Relaxed point defects in Mg2CdSe3 (Cc)

Each is one defect in a periodic cell, named by the atoms that it adds and removes. Nearby atoms may have rearranged, and its site needn't be the most stable one. Unless it was free, the lattice is the bulk crystal's, which may come from another functional.

One interstitial Cd atom (Cd17Mg32Se48, charge +2), relaxed in r2SCAN:
97
Lattice="-14.7094 0 0.0394 -7.3547 12.7399 0.0197 4.8746 0 -13.8908" pbc="T T T"
Mg -2.491 1.022 -13.825
Mg -9.853 1.056 -13.829
Mg -6.18 3.194 -13.839
Mg 1.213 3.184 -13.842
Cd -9.83 5.286 -13.831
Mg -13.511 7.449 -13.792
Mg -6.199 7.441 -13.841
Mg -9.833 9.582 -13.829
Mg -2.476 9.613 -13.82
Cd -13.513 11.65 -13.81
Cd -6.16 11.674 -13.832
Cd -2.481 5.299 -13.582
Se -3.752 7.52 -13.051
Se -7.414 1.11 -13.038
Se -0.064 1.127 -13.039
Se -3.756 3.096 -12.969
Se -7.319 5.313 -12.963
Se 0.057 5.313 -12.962
Se -11.077 7.488 -13.031
Se -7.419 9.503 -12.957
Se -11.088 3.123 -12.945
Se -14.78 9.486 -12.921
Se -11.016 11.671 -12.923
Se -3.661 11.696 -12.945
Cd -7.389 1.05 -10.399
Cd -0.029 1.084 -10.39
Mg -11.064 3.142 -10.389
Mg -3.687 3.136 -10.392
Mg -7.417 5.317 -10.411
Mg -0.036 5.316 -10.387
Cd -11.073 7.491 -10.392
Cd -3.686 7.499 -10.391
Mg -14.738 9.542 -10.353
Mg -7.385 9.571 -10.401
Mg -11.077 11.685 -10.362
Mg -3.723 11.696 -10.384
Se -4.956 5.259 -9.657
Se -12.286 5.259 -9.584
Se -8.644 11.634 -9.555
Se -4.89 1.064 -9.487
Se 2.473 1.061 -9.503
Se -8.64 3.246 -9.526
Se -1.286 3.262 -9.499
Se -8.552 7.443 -9.533
Se -1.194 7.427 -9.495
Se -12.328 9.632 -9.466
Se -4.977 9.627 -9.488
Se -16.001 11.616 -9.535
Cd -4.698 5.298 -7.078
Mg -4.887 0.972 -6.95
Mg -8.694 3.077 -7.013
Cd -12.513 5.29 -6.984
Mg -8.703 7.565 -7.026
Mg -12.309 1.032 -6.912
Mg -1.228 3.178 -6.938
Mg -15.948 7.457 -6.895
Mg -12.292 9.607 -6.91
Mg -4.868 9.674 -6.948
Cd -15.962 11.635 -6.896
Cd -8.611 11.691 -6.916
Se -9.885 1.071 -6.066
Se -2.506 1.137 -6.084
Se -13.519 7.517 -6.053
Se -6.173 7.509 -6.099
Se -13.531 3.097 -5.981
Se -6.186 3.116 -6.005
Se -9.794 5.32 -6.031
Se -2.337 5.315 -5.995
Se -17.222 9.476 -5.972
Se -9.888 9.536 -5.997
Se -13.468 11.696 -5.98
Se -6.115 11.677 -6.001
Cd -7.299 5.346 -5.17
Cd -9.842 1.047 -3.41
Cd -2.448 1.068 -3.427
Mg -13.51 3.162 -3.404
Mg -2.45 5.301 -3.421
Cd -13.509 7.461 -3.39
Mg -17.15 9.558 -3.403
Mg -9.85 9.566 -3.428
Mg -13.506 11.663 -3.41
Mg -6.15 11.717 -3.433
Mg -6.084 3.035 -3.299
Mg -9.957 5.312 -3.348
Cd -6.058 7.622 -3.259
Se -7.396 5.247 -2.558
Se -14.734 5.253 -2.6
Se -18.44 11.6 -2.578
Se -11.08 11.638 -2.599
Se -7.344 1.007 -2.507
Se 0.045 1.065 -2.546
Se -11.094 3.22 -2.524
Se -3.694 3.252 -2.527
Se -3.574 7.428 -2.52
Se -10.994 7.458 -2.522
Se -14.755 9.623 -2.51
Se -7.449 9.688 -2.511
